Relaxed structures from a DFT study of one He atom in hydrogenated amorphous silicon nitride (SiN:H) with 20% H (modelled as Si44N62H26)

They can include metastable forms, forms that only their symmetry keeps from distorting, and reference structures, such as a clean host or a free molecule. Many lattices were held, and may come from another functional. Learned potentials proposed many of the starting structures, and made any amorphous part.

A cell of the film with one added He (26 H, 1 He, 62 N and 44 Si atoms), relaxed in r2SCAN+rVV10:
133
Lattice="11.3956 -0.1484 0.1518 -0.1483 11.091 -0.0746 0.1514 -0.0749 10.7624" pbc="T T T"
N 1.517 4.768 0.114
N 7.641 5.673 0.21
N 1.587 10.516 0.34
Si 8.614 2.445 0.379
N 9.827 1.239 0.547
N 5.596 4.008 0.457
Si 3.817 7.26 0.511
N 6.022 10.253 0.459
H 2.583 10.531 0.555
Si 11.022 2.434 0.73
N 9.76 3.681 0.899
Si 6.64 6.918 0.96
N 7.218 1.733 1.086
H 3.604 5.946 1.122
N 0.705 7.437 1.07
Si 7.542 9.743 1.113
Si 0.717 9.282 1.237
N 10.548 9.896 1.332
Si 8.801 5.022 1.44
N 3.28 3.08 1.472
H 3.5 8.327 1.488
Si 1.702 3.886 1.586
N 7.604 8.142 1.695
N 0.697 2.455 1.878
Si 5.964 4.472 2.156
N 9.624 6.298 2.244
N 5.765 6.192 2.292
Si -0.035 6.447 2.325
N 8.064 10.777 2.438
N 7.689 4.285 2.573
N 0.628 4.866 2.552
H 5.054 0.099 2.7
Si 7.197 1.149 2.736
N 1.282 9.289 2.849
Si 9.761 10.373 2.809
N 5.398 1.038 2.92
Si 4.095 2.242 2.857
Si 8.676 7.604 2.992
H 1.665 10.196 3.092
Si 0.947 1.585 3.288
N 5.008 3.677 3.418
N 2.703 1.351 3.457
N 9.774 8.819 3.57
N 11.194 0.176 3.724
H 5.163 8.329 3.738
Si 5.811 7.001 3.851
N 0.186 7.067 3.887
Si 0.028 8.73 3.908
N 7.894 2.039 4.092
Si 0.154 4.193 4.094
H 2.963 0.737 4.227
Si 8.191 3.808 4.17
N 7.513 7.202 4.214
N 0.476 2.59 4.592
N 9.84 4.368 4.769
Si 5.293 4.366 5.001
N 1.447 4.931 4.992
N 4.884 6.098 5.069
H 7.842 6.785 5.082
Si 1.024 6.526 5.25
N 7.002 4.407 5.295
Si 11.002 -0.179 5.418
N 0.244 9.485 5.436
N 9.3 0.045 5.451
Si 8.011 1.211 5.633
N 2.353 7.536 5.555
H 6.899 10.185 5.587
H 1.832 4.474 5.817
He 3.248 1.226 6.001
H 8.792 10.412 6
H 2.714 10.146 6.086
N 6.905 -0.03 6.169
Si 1.763 9.04 6.24
Si 0.566 2.443 6.295
H 5.016 2.486 6.34
N 4.638 3.439 6.325
Si 3.783 6.781 6.253
Si 10.16 4.929 6.451
N 0.201 0.784 6.661
N 11.214 6.344 6.667
H 1.927 2.679 6.833
N 7.793 2.451 6.905
H 4.347 -0.036 6.987
Si 7.346 4.145 6.973
N 10.987 3.549 7.13
H 9.669 9.138 7.109
N 8.703 5.165 7.301
N 3.481 5.489 7.39
N 4.185 8.065 7.351
H 5.168 8.249 7.57
N 4.884 0.386 7.742
N 9.268 9.855 7.716
Si 6.303 10.864 7.74
H 8.553 6.019 7.832
Si 4.489 4.191 7.901
N 1.53 8.505 7.891
H 2.395 1.187 7.999
H 11.434 3.876 7.993
Si 0.138 7.413 7.962
Si 10.55 0.072 8.121
H 10.22 2.298 8.171
H 3.089 5.922 8.231
H 1.473 4.239 8.335
N 6.206 4.463 8.349
H 10.38 8.073 8.404
N 9.717 1.462 8.506
Si 8.129 1.96 8.518
N 6.559 9.29 8.52
N 2.499 0.497 8.737
Si 3.086 8.378 8.686
H 8.437 7.633 8.924
Si 8.256 9.102 8.894
N 7.117 0.745 9.087
Si 4.069 0.215 9.218
N 0.286 6.321 9.249
N 3.667 3.474 9.298
Si 1.939 3.603 9.55
N 11.179 10.617 9.463
H 10.814 5.689 9.638
N 3.995 9.606 9.58
N 8.095 3.147 9.735
Si 1.33 0.464 9.928
N 2.858 7.166 9.918
Si 6.934 4.376 9.996
Si 5.587 9.095 9.986
N 0.98 2.224 10.054
N 8.638 9.803 10.41
N 4.795 1.239 10.461
Si 1.413 6.399 10.504
Si 6.432 0.737 10.709
N 5.591 7.497 10.653
Si 4.407 2.924 10.786
Si 10.072 10.616 10.753

A cell of the film with one added He (26 H, 1 He, 62 N and 44 Si atoms), relaxed in r2SCAN+rVV10:
133
Lattice="11.3956 -0.1484 0.1518 -0.1483 11.091 -0.0746 0.1514 -0.0749 10.7624" pbc="T T T"
Si 4.265 2.98 0.038
N 1.525 4.748 0.127
N 7.65 5.658 0.222
N 1.589 10.498 0.337
Si 8.619 2.427 0.387
N 5.605 3.988 0.472
Si 3.822 7.246 0.516
N 6.024 10.235 0.462
N 9.832 1.22 0.553
H 2.584 10.518 0.555
Si 11.027 2.414 0.738
N 9.766 3.663 0.909
Si 6.644 6.899 0.968
N 7.221 1.715 1.091
H 3.61 5.933 1.128
N 0.71 7.418 1.074
Si 7.543 9.725 1.114
Si 0.721 9.267 1.237
N 10.549 9.877 1.332
N 3.287 3.051 1.488
Si 8.808 5.006 1.45
H 3.506 8.315 1.491
Si 1.708 3.865 1.6
N 7.606 8.125 1.702
N 0.705 2.435 1.885
Si 5.971 4.448 2.171
N 5.769 6.17 2.301
N 9.631 6.281 2.252
Si -0.028 6.433 2.334
N 8.067 10.76 2.438
N 7.698 4.268 2.582
N 0.643 4.851 2.572
H 5.066 0.063 2.724
Si 7.204 1.13 2.74
N 1.285 9.283 2.847
Si 9.761 10.36 2.807
N 5.41 1.005 2.925
Si 4.106 2.201 2.862
Si 8.68 7.59 2.999
H 1.691 10.181 3.087
Si 0.954 1.561 3.294
N 5.023 3.642 3.435
N 2.711 1.292 3.463
N 9.774 8.811 3.573
N 11.187 0.165 3.728
H 5.16 8.305 3.748
Si 5.814 6.979 3.859
N 0.178 7.069 3.89
Si 0.03 8.731 3.905
N 7.898 2.025 4.097
Si 0.148 4.182 4.111
Si 8.203 3.793 4.178
N 7.516 7.189 4.221
H 2.952 0.775 4.314
N 0.491 2.577 4.595
N 9.844 4.349 4.782
He 2.906 3.245 4.88
Si 5.323 4.34 5.018
N 1.384 4.948 5.043
N 4.886 6.071 5.077
H 7.847 6.767 5.087
N 7.027 4.405 5.302
Si 0.99 6.547 5.269
Si 10.845 10.897 5.346
N 0.247 9.476 5.438
N 9.292 0.027 5.457
Si 8.008 1.197 5.638
N 2.345 7.527 5.566
H 6.889 10.174 5.585
H 1.738 4.52 5.895
H 8.785 10.394 6.005
H 2.706 10.161 6.094
N 6.895 -0.042 6.166
Si 1.765 9.038 6.248
Si 0.577 2.417 6.298
Si 3.777 6.757 6.255
H 5.083 2.458 6.397
N 4.724 3.417 6.372
Si 10.168 4.915 6.467
N 0.194 0.765 6.664
N 11.181 6.365 6.687
H 1.961 2.605 6.813
N 7.79 2.435 6.912
H 4.324 0.036 6.956
Si 7.348 4.13 6.987
N 11.006 3.531 7.14
H 9.671 9.113 7.113
N 8.713 5.135 7.323
N 3.482 5.457 7.387
N 4.183 8.041 7.353
H 5.167 8.226 7.569
N 4.873 0.404 7.732
N 9.268 9.834 7.716
Si 6.287 10.857 7.734
Si 4.51 4.18 7.924
H 8.565 5.991 7.853
N 1.531 8.501 7.901
H 2.394 1.158 7.985
H 11.438 3.845 8.014
Si 0.134 7.414 7.987
Si 10.545 0.052 8.123
H 10.219 2.276 8.178
H 3.067 5.885 8.219
H 1.489 4.207 8.34
N 6.221 4.466 8.375
N 9.713 1.441 8.511
Si 8.126 1.943 8.526
H 10.393 8.082 8.479
N 6.551 9.282 8.515
N 2.496 0.481 8.736
Si 3.088 8.363 8.688
H 8.421 7.618 8.919
Si 8.249 9.089 8.891
N 7.107 0.729 9.088
Si 4.066 0.207 9.214
N 0.305 6.293 9.249
N 3.679 3.462 9.315
N 11.178 10.601 9.463
Si 1.95 3.582 9.562
H 10.833 5.66 9.637
N 4 9.596 9.574
N 8.1 3.128 9.745
Si 1.329 0.447 9.927
N 2.864 7.152 9.924
Si 6.944 4.362 10.013
Si 5.588 9.081 9.987
N 0.984 2.206 10.061
N 8.637 9.785 10.409
N 4.795 1.22 10.468
Si 1.423 6.38 10.512
Si 6.432 0.719 10.714
N 5.597 7.482 10.659
Si 10.072 10.597 10.753

A cell of the film with one added He (26 H, 1 He, 62 N and 44 Si atoms), relaxed in r2SCAN+rVV10:
133
Lattice="11.4759 -0.229 0.0506 -0.2291 11.1888 0.0693 0.0506 0.0698 11.2441" pbc="T T T"
N 0.891 3.972 0.118
Si 1.267 8.44 0.082
N 10.541 1.554 0.312
H 2.908 1.761 0.277
Si 6.813 8.449 0.338
N 8.274 9.404 0.339
N 1.104 6.793 0.518
N 5.547 9.636 0.545
H 0.172 9.274 0.618
H 8.765 3.955 0.718
N 2.809 8.966 0.706
N 9.767 4.128 0.835
N 2.578 1.915 1.227
Si 1.489 3.232 1.547
H 6.086 6.596 1.454
H 5.017 1.107 1.67
N 6.619 7.429 1.681
Si 10.386 1.197 1.953
Si 8.783 9.7 2.033
Si 1.235 6.271 2.144
N 4.639 0.345 2.24
Si 5.483 10.124 2.256
N 1.968 4.691 2.368
Si 9.877 4.868 2.393
Si 2.829 8.987 2.445
N 10.262 10.64 2.365
Si 2.926 0.76 2.477
H 9.067 1.593 2.504
N 0.198 2.391 2.508
N 8.27 5.552 2.711
N 11.067 6.123 2.724
He 5.587 3.416 2.79
N 9.059 8.183 2.768
N 1.808 10.419 2.79
H 4.849 6.306 2.916
Si 7.716 7.15 2.923
N 7.192 10.194 2.872
H 2.727 4.655 3.044
N 2.198 7.446 2.98
N 4.486 8.96 3.091
Si 0.139 10.421 3.45
Si 10.31 7.396 3.659
N 2.456 1.82 3.793
Si 5.133 7.455 3.805
Si 0.779 2.032 4.047
N 9.737 3.986 3.962
H 4.713 0.782 4.245
Si 8.53 5.15 4.343
N 6.775 7.341 4.419
N 11.175 8.717 4.359
H 7.299 1.685 4.521
N 0.364 0.448 4.643
Si 2.53 7.231 4.638
Si 7.42 10.605 4.598
N 6.833 0.849 4.868
N 9.487 6.522 4.899
N 9.214 -0.067 4.984
H 9.72 10.428 5.06
N 4.375 0.777 5.21
H 5.425 4.845 5.223
H 7.403 4.773 5.167
N 4.155 7.079 5.156
N 0.463 3.248 5.257
N 1.744 5.867 5.323
Si 3.052 1.732 5.384
N 2.063 8.72 5.36
Si 10.279 3.574 5.531
N 3.28 3.394 5.795
Si 1.77 4.22 5.832
Si 0.455 8.809 5.889
H 2.751 9.072 6.019
N 6.995 9.545 5.955
N 8.913 2.642 6.095
Si 7.09 7.832 6.12
Si 5.724 1.114 6.153
Si 4.819 4.015 6.278
Si 0.574 0.387 6.372
Si 9.207 0.976 6.352
Si 9.905 6.415 6.542
N 2.042 1.173 6.643
N 5.98 2.774 6.629
Si 4.324 6.796 6.836
N -0.041 7.405 6.782
N 10.318 4.737 6.888
Si 1.373 6.459 6.912
Si 7.619 3.29 7.109
H 7.504 4.754 7.136
N 8.438 7.157 7.067
N 0.335 9.986 7.084
N 10.711 0.894 7.181
N 5.782 7.557 7.342
N 5.497 -0.005 7.506
N 7.962 0.613 7.454
N 1.429 4.742 7.54
N 4.313 5.159 7.487
N 2.783 7.308 7.5
Si 6.801 10.38 7.482
H 2.263 1.474 7.589
H 8.214 7.162 8.062
Si 11.187 4.295 8.376
Si 2.978 4.796 8.555
H 4.356 1.966 8.688
N 7.963 2.906 8.759
Si 0.219 9.733 8.815
Si 10.783 1.065 8.887
N 7.175 9.453 8.899
Si 5.039 0.707 9.031
Si 5.961 8.148 8.968
Si 7.911 1.243 9.077
H 3.108 3.453 9.134
N 10.889 2.784 9.232
Si 2.808 7.643 9.162
N 0.596 0.207 9.31
N 10.124 8.959 9.391
H 7.674 3.585 9.455
H 10.076 7.945 9.539
N 9.297 0.357 9.625
N 11.236 5.423 9.583
N 4.321 8.398 9.588
N 1.437 8.675 9.589
N 2.612 5.969 9.756
H 2.769 11.105 9.821
Si 8.722 9.836 9.894
N 6.491 0.927 9.963
N 3.735 11.064 10.154
H 0.771 0.301 10.314
N 6.768 7.367 10.269
Si 1.074 5.629 10.582
H 6.387 6.481 10.595
H 6.533 0.251 10.731
Si 4.118 9.558 10.903
H 9.945 1.056 10.989
Si 10.856 3.233 10.974

A cell of the film with one added He (26 H, 1 He, 62 N and 44 Si atoms), relaxed in r2SCAN+rVV10:
133
Lattice="11.4759 -0.229 0.0506 -0.2291 11.1888 0.0693 0.0506 0.0698 11.2441" pbc="T T T"
N 0.894 3.971 0.116
Si 1.266 8.439 0.079
He 9.54 6.868 0.18
N 10.554 1.544 0.308
H 2.909 1.761 0.277
Si 6.812 8.456 0.336
N 8.27 9.415 0.338
N 1.105 6.792 0.516
N 5.544 9.639 0.544
H 0.168 9.271 0.615
H 8.77 3.922 0.733
N 2.807 8.967 0.704
N 9.77 4.109 0.843
N 2.58 1.915 1.227
H 6.09 6.598 1.449
Si 1.49 3.232 1.546
H 5.021 1.114 1.68
N 6.622 7.432 1.678
Si 10.39 1.195 1.95
Si 8.782 9.703 2.032
Si 1.235 6.271 2.142
N 4.64 0.348 2.244
Si 5.482 10.126 2.255
N 1.968 4.691 2.367
Si 9.878 4.862 2.395
Si 2.829 8.987 2.443
N 10.263 10.64 2.366
Si 2.926 0.761 2.477
H 9.068 1.592 2.492
N 0.199 2.392 2.507
N 8.271 5.553 2.709
N 11.066 6.122 2.72
N 9.059 8.186 2.768
N 1.809 10.42 2.789
H 4.852 6.304 2.914
Si 7.717 7.151 2.921
N 7.191 10.196 2.871
H 2.727 4.655 3.044
N 2.198 7.446 2.978
N 4.486 8.96 3.088
Si 0.14 10.421 3.449
Si 10.311 7.396 3.656
N 2.456 1.82 3.793
Si 5.134 7.456 3.802
Si 0.779 2.032 4.047
N 9.736 3.986 3.963
H 4.711 0.781 4.245
Si 8.53 5.152 4.342
N 6.775 7.342 4.418
N 11.177 8.716 4.357
H 7.3 1.686 4.523
N 0.364 0.448 4.642
Si 2.531 7.231 4.636
Si 7.42 10.607 4.598
N 6.832 0.851 4.867
N 9.489 6.522 4.898
N 9.213 -0.063 4.982
H 9.72 10.433 5.056
N 4.374 0.776 5.211
H 5.421 4.838 5.21
H 7.404 4.777 5.169
N 4.156 7.078 5.153
N 0.462 3.248 5.256
N 1.744 5.867 5.321
Si 3.051 1.732 5.384
N 2.065 8.72 5.357
Si 10.279 3.574 5.532
N 3.279 3.393 5.794
Si 1.77 4.22 5.831
Si 0.457 8.809 5.886
H 2.753 9.072 6.016
N 6.996 9.547 5.954
N 8.912 2.643 6.096
Si 7.091 7.834 6.118
Si 5.723 1.115 6.153
Si 4.818 4.014 6.273
Si 0.574 0.387 6.37
Si 9.206 0.978 6.351
Si 9.906 6.415 6.54
N 2.041 1.175 6.643
N 5.979 2.774 6.629
Si 4.325 6.797 6.833
N -0.04 7.406 6.781
N 10.319 4.738 6.887
Si 1.374 6.459 6.91
Si 7.618 3.292 7.109
H 7.502 4.756 7.135
N 8.438 7.157 7.065
N 0.338 9.986 7.081
N 10.71 0.893 7.179
N 5.782 7.559 7.341
N 5.496 -0.004 7.505
N 7.96 0.615 7.453
N 1.431 4.742 7.538
N 4.315 5.16 7.482
N 2.784 7.308 7.498
Si 6.8 10.382 7.48
H 2.26 1.477 7.588
H 8.21 7.157 8.059
Si 11.189 4.295 8.375
Si 2.98 4.797 8.552
H 4.354 1.967 8.686
N 7.963 2.909 8.759
Si 0.219 9.735 8.812
Si 10.783 1.065 8.885
N 7.173 9.456 8.898
Si 5.038 0.709 9.03
Si 5.96 8.151 8.967
Si 7.91 1.246 9.076
H 3.11 3.454 9.13
N 10.89 2.784 9.231
Si 2.808 7.644 9.16
N 0.596 0.208 9.308
N 10.121 8.966 9.38
H 7.67 3.586 9.455
H 10.066 7.95 9.496
N 9.297 0.361 9.624
N 11.24 5.423 9.581
N 4.32 8.4 9.586
N 1.436 8.675 9.586
N 2.614 5.97 9.753
H 2.768 11.108 9.82
Si 8.72 9.841 9.892
N 6.49 0.93 9.961
N 3.734 11.066 10.153
H 0.772 0.303 10.312
N 6.768 7.373 10.268
Si 1.077 5.627 10.579
H 6.393 6.485 10.595
H 6.533 0.255 10.731
Si 4.116 9.56 10.902
H 9.954 1.049 10.986
Si 10.861 3.227 10.974

A cell of the film with one added He (26 H, 1 He, 62 N and 44 Si atoms), relaxed in r2SCAN+rVV10:
133
Lattice="11.4759 -0.229 0.0506 -0.2291 11.1888 0.0693 0.0506 0.0698 11.2441" pbc="T T T"
N 0.89 3.973 0.116
He 5.284 4.055 0.1
Si 1.267 8.44 0.079
N 10.539 1.556 0.31
H 2.912 1.763 0.277
Si 6.814 8.45 0.337
N 8.275 9.405 0.338
N 1.104 6.794 0.516
N 5.547 9.636 0.543
H 0.172 9.274 0.615
H 8.763 3.956 0.715
N 2.809 8.966 0.705
N 9.765 4.131 0.832
N 2.577 1.915 1.225
H 6.091 6.593 1.45
Si 1.488 3.233 1.545
H 5.021 1.113 1.676
N 6.619 7.429 1.68
Si 10.386 1.197 1.952
Si 8.783 9.701 2.031
Si 1.235 6.272 2.142
N 4.64 0.347 2.241
Si 5.483 10.125 2.254
N 1.968 4.691 2.365
Si 9.876 4.869 2.391
Si 2.829 8.987 2.443
N 10.263 10.641 2.364
Si 2.926 0.761 2.476
H 9.067 1.593 2.503
N 0.198 2.392 2.506
N 8.268 5.552 2.709
N 11.066 6.124 2.721
N 9.059 8.184 2.767
N 1.809 10.42 2.788
H 4.85 6.304 2.915
Si 7.716 7.151 2.922
N 7.192 10.195 2.871
H 2.725 4.655 3.043
N 2.198 7.446 2.978
N 4.486 8.96 3.088
Si 0.14 10.422 3.448
Si 10.311 7.397 3.657
N 2.456 1.82 3.792
Si 5.134 7.456 3.802
Si 0.779 2.032 4.046
N 9.737 3.987 3.96
H 4.711 0.78 4.244
Si 8.531 5.151 4.342
N 6.775 7.342 4.418
N 11.176 8.717 4.357
H 7.299 1.685 4.521
N 0.364 0.448 4.641
Si 2.531 7.231 4.636
Si 7.42 10.606 4.597
N 6.832 0.85 4.867
N 9.488 6.523 4.897
N 9.213 -0.065 4.983
H 9.72 10.43 5.057
N 4.374 0.776 5.21
H 5.421 4.838 5.212
H 7.405 4.776 5.17
N 4.156 7.079 5.153
N 0.462 3.248 5.255
N 1.745 5.867 5.321
Si 3.051 1.731 5.383
N 2.064 8.72 5.358
Si 10.279 3.575 5.529
N 3.278 3.392 5.795
Si 1.77 4.22 5.831
Si 0.456 8.809 5.886
H 2.752 9.072 6.017
N 6.995 9.546 5.954
N 8.912 2.643 6.094
Si 7.091 7.833 6.118
Si 5.723 1.114 6.152
Si 4.818 4.014 6.274
Si 0.573 0.387 6.37
Si 9.206 0.977 6.351
Si 9.906 6.416 6.54
N 2.041 1.173 6.643
N 5.979 2.773 6.628
Si 4.326 6.796 6.833
N -0.04 7.405 6.78
N 10.318 4.738 6.886
Si 1.374 6.459 6.91
Si 7.618 3.29 7.109
H 7.502 4.754 7.136
N 8.439 7.159 7.065
N 0.334 9.986 7.082
N 10.71 0.894 7.179
N 5.783 7.557 7.341
N 5.496 -0.004 7.505
N 7.961 0.614 7.452
N 1.429 4.742 7.538
N 4.314 5.159 7.483
N 2.784 7.308 7.498
Si 6.801 10.381 7.481
H 2.261 1.475 7.588
H 8.215 7.164 8.06
Si 11.187 4.296 8.374
Si 2.979 4.796 8.552
H 4.357 1.968 8.69
N 7.962 2.906 8.758
Si 0.219 9.733 8.813
Si 10.783 1.065 8.885
N 7.175 9.454 8.898
Si 5.04 0.708 9.031
Si 5.962 8.148 8.967
Si 7.911 1.243 9.076
H 3.109 3.453 9.131
N 10.889 2.785 9.23
Si 2.809 7.643 9.16
N 0.596 0.208 9.308
N 10.125 8.959 9.389
H 7.678 3.587 9.454
H 10.077 7.946 9.537
N 9.298 0.357 9.623
N 11.236 5.423 9.581
N 4.322 8.397 9.587
N 1.438 8.675 9.586
N 2.612 5.969 9.754
H 2.77 11.105 9.82
Si 8.723 9.836 9.892
N 6.492 0.926 9.962
N 3.736 11.064 10.153
H 0.772 0.301 10.312
N 6.772 7.369 10.268
Si 1.074 5.629 10.579
H 6.401 6.479 10.593
H 6.534 0.248 10.729
Si 4.118 9.558 10.902
H 9.944 1.057 10.987
Si 10.855 3.235 10.972

A cell of the film with one added He (26 H, 1 He, 62 N and 44 Si atoms), relaxed in r2SCAN+rVV10:
133
Lattice="11.4759 -0.229 0.0506 -0.2291 11.1888 0.0693 0.0506 0.0698 11.2441" pbc="T T T"
N 0.898 3.97 0.118
Si 1.268 8.438 0.082
N 10.545 1.553 0.311
H 2.91 1.76 0.279
Si 6.809 8.458 0.342
N 8.274 9.408 0.341
N 1.111 6.791 0.519
N 5.544 9.644 0.547
H 0.171 9.268 0.62
H 8.773 3.96 0.715
N 2.809 8.968 0.707
N 9.774 4.129 0.836
N 2.581 1.915 1.229
Si 1.491 3.231 1.549
H 6.086 6.601 1.454
H 5.021 1.116 1.683
N 6.619 7.434 1.684
Si 10.389 1.196 1.952
Si 8.784 9.701 2.033
Si 1.238 6.271 2.146
N 4.642 0.35 2.248
Si 5.483 10.128 2.258
N 1.969 4.69 2.371
Si 9.88 4.867 2.394
Si 2.831 8.988 2.445
N 10.265 10.64 2.366
Si 2.927 0.761 2.48
H 9.069 1.592 2.5
N 0.2 2.391 2.509
N 8.272 5.552 2.71
N 11.069 6.124 2.724
N 9.061 8.183 2.768
N 1.81 10.42 2.792
H 4.85 6.305 2.916
Si 7.718 7.151 2.923
N 7.193 10.196 2.872
H 2.727 4.654 3.048
N 2.2 7.447 2.981
N 4.487 8.962 3.091
Si 0.142 10.421 3.451
Si 10.312 7.397 3.659
N 2.456 1.82 3.795
Si 5.135 7.457 3.804
Si 0.779 2.032 4.049
N 9.738 3.986 3.964
H 4.711 0.779 4.246
Si 8.531 5.151 4.343
N 6.777 7.34 4.419
N 11.177 8.717 4.36
H 7.301 1.686 4.523
N 0.366 0.448 4.645
Si 2.532 7.233 4.639
Si 7.422 10.607 4.597
N 6.832 0.85 4.867
N 9.489 6.522 4.899
N 9.215 -0.062 4.981
H 9.723 10.435 5.052
N 4.374 0.774 5.211
H 5.421 4.838 5.207
H 7.406 4.775 5.171
N 4.158 7.081 5.155
N 0.464 3.248 5.258
N 1.747 5.868 5.323
Si 3.053 1.731 5.386
N 2.066 8.722 5.361
Si 10.28 3.576 5.534
N 3.28 3.393 5.795
Si 1.772 4.221 5.831
Si 0.458 8.809 5.889
H 2.754 9.074 6.019
N 6.996 9.546 5.951
N 8.915 2.643 6.102
Si 7.092 7.833 6.118
Si 5.724 1.113 6.152
Si 4.82 4.014 6.271
Si 0.576 0.387 6.374
Si 9.21 0.976 6.352
Si 9.908 6.416 6.542
N 2.043 1.173 6.646
N 5.979 2.774 6.626
Si 4.327 6.798 6.835
N -0.038 7.405 6.782
N 10.321 4.739 6.89
Si 1.376 6.458 6.913
Si 7.617 3.29 7.111
H 7.502 4.754 7.139
N 8.442 7.163 7.065
N 0.336 9.986 7.085
N 10.713 0.895 7.181
N 5.784 7.56 7.343
N 5.499 -0.004 7.505
N 7.967 0.605 7.451
N 1.435 4.741 7.539
N 4.318 5.16 7.481
N 2.786 7.307 7.5
Si 6.802 10.378 7.478
H 2.261 1.479 7.59
H 8.222 7.186 8.061
Si 11.196 4.297 8.377
Si 2.986 4.798 8.553
H 4.359 1.968 8.685
N 7.952 2.899 8.761
Si 0.22 9.732 8.816
Si 10.785 1.066 8.888
N 7.176 9.455 8.898
Si 5.039 0.708 9.03
Si 5.958 8.155 8.968
Si 7.911 1.235 9.072
H 3.116 3.454 9.131
N 10.89 2.787 9.232
Si 2.81 7.645 9.162
N 0.597 0.208 9.311
N 10.125 8.958 9.393
H 7.581 3.539 9.454
H 10.081 7.945 9.545
N 9.299 0.357 9.624
N 11.255 5.425 9.581
N 4.318 8.408 9.585
N 1.437 8.674 9.59
He 8.487 5.411 9.755
N 2.625 5.97 9.757
H 2.767 11.112 9.822
Si 8.723 9.836 9.894
N 6.491 0.925 9.962
N 3.734 11.071 10.155
H 0.771 0.3 10.316
N 6.755 7.382 10.276
Si 1.088 5.626 10.583
H 6.385 6.491 10.6
H 6.532 0.25 10.731
Si 4.116 9.564 10.904
H 9.945 1.059 10.989
Si 10.862 3.233 10.974

A cell of the film with one added He (26 H, 1 He, 62 N and 44 Si atoms), relaxed in r2SCAN+rVV10:
133
Lattice="11.4759 -0.229 0.0506 -0.2291 11.1888 0.0693 0.0506 0.0698 11.2441" pbc="T T T"
N 0.902 3.987 0.118
Si 1.271 8.451 0.082
He 9.622 6.921 0.215
N 10.552 1.569 0.31
H 2.914 1.777 0.278
Si 6.82 8.473 0.337
N 8.276 9.435 0.339
N 1.118 6.804 0.518
N 5.55 9.655 0.545
H 0.166 9.272 0.621
H 8.776 3.957 0.726
N 2.811 8.985 0.705
N 9.777 4.137 0.841
N 2.586 1.931 1.228
Si 1.496 3.248 1.548
H 6.093 6.619 1.452
H 5.027 1.131 1.681
N 6.629 7.45 1.679
Si 10.394 1.215 1.952
Si 8.789 9.721 2.033
Si 1.243 6.286 2.144
N 4.647 0.365 2.245
Si 5.489 10.143 2.256
N 1.974 4.706 2.37
Si 9.885 4.883 2.395
Si 2.835 9.004 2.444
N 10.27 10.659 2.366
Si 2.933 0.778 2.478
H 9.074 1.611 2.5
N 0.205 2.409 2.508
N 8.278 5.572 2.711
N 11.074 6.141 2.722
N 9.066 8.205 2.77
N 1.815 10.438 2.791
H 4.859 6.322 2.915
Si 7.724 7.171 2.923
N 7.198 10.214 2.872
H 2.731 4.668 3.049
N 2.206 7.463 2.979
N 4.492 8.978 3.089
Si 0.147 10.44 3.45
Si 10.319 7.416 3.657
N 2.462 1.838 3.793
Si 5.14 7.474 3.804
Si 0.785 2.05 4.048
N 9.744 4.006 3.965
H 4.718 0.798 4.246
Si 8.538 5.171 4.343
N 6.782 7.361 4.418
N 11.184 8.735 4.359
H 7.308 1.704 4.525
N 0.371 0.466 4.644
Si 2.538 7.249 4.637
Si 7.427 10.625 4.598
N 6.838 0.868 4.868
N 9.496 6.542 4.899
N 9.22 -0.045 4.984
H 9.728 10.452 5.056
N 4.38 0.794 5.211
H 7.412 4.796 5.171
H 5.43 4.856 5.21
N 4.163 7.096 5.154
N 0.469 3.267 5.256
N 1.75 5.886 5.322
Si 3.058 1.751 5.384
N 2.072 8.738 5.358
Si 10.286 3.593 5.533
N 3.286 3.413 5.793
Si 1.777 4.239 5.831
Si 0.465 8.828 5.887
H 2.76 9.09 6.017
N 7.004 9.565 5.955
N 8.92 2.661 6.098
Si 7.097 7.852 6.119
Si 5.729 1.132 6.153
Si 4.825 4.033 6.272
Si 0.582 0.406 6.373
Si 9.214 0.995 6.353
Si 9.913 6.433 6.541
N 2.048 1.196 6.645
N 5.985 2.792 6.629
Si 4.332 6.815 6.834
N -0.034 7.425 6.783
N 10.326 4.757 6.888
Si 1.381 6.477 6.911
Si 7.624 3.309 7.11
H 7.508 4.773 7.136
N 8.443 7.172 7.066
N 0.348 10.005 7.083
N 10.717 0.91 7.182
N 5.789 7.577 7.342
N 5.503 0.014 7.505
N 7.967 0.633 7.454
N 1.438 4.76 7.538
N 4.322 5.178 7.482
N 2.791 7.326 7.499
Si 6.807 10.4 7.481
H 2.265 1.503 7.589
H 8.211 7.163 8.06
Si 11.197 4.312 8.376
Si 2.988 4.813 8.551
H 4.36 1.984 8.687
N 7.969 2.927 8.76
Si 0.226 9.752 8.813
Si 10.789 1.082 8.888
N 7.179 9.475 8.899
Si 5.044 0.726 9.03
Si 5.967 8.169 8.968
Si 7.916 1.264 9.077
H 3.118 3.47 9.128
N 10.894 2.802 9.231
Si 2.815 7.66 9.162
N 0.602 0.225 9.312
N 10.126 8.984 9.376
H 7.672 3.603 9.455
H 10.066 7.968 9.484
N 9.302 0.379 9.626
N 11.247 5.436 9.585
N 4.327 8.416 9.588
N 1.441 8.69 9.589
N 2.622 5.985 9.753
H 2.775 11.123 9.819
Si 8.726 9.858 9.891
N 6.496 0.948 9.962
N 3.74 11.082 10.152
H 0.78 0.32 10.315
N 6.777 7.39 10.268
Si 1.087 5.641 10.581
H 6.407 6.5 10.595
H 6.538 0.273 10.731
Si 4.121 9.577 10.903
H 9.952 1.073 10.989
Si 10.866 3.249 10.973
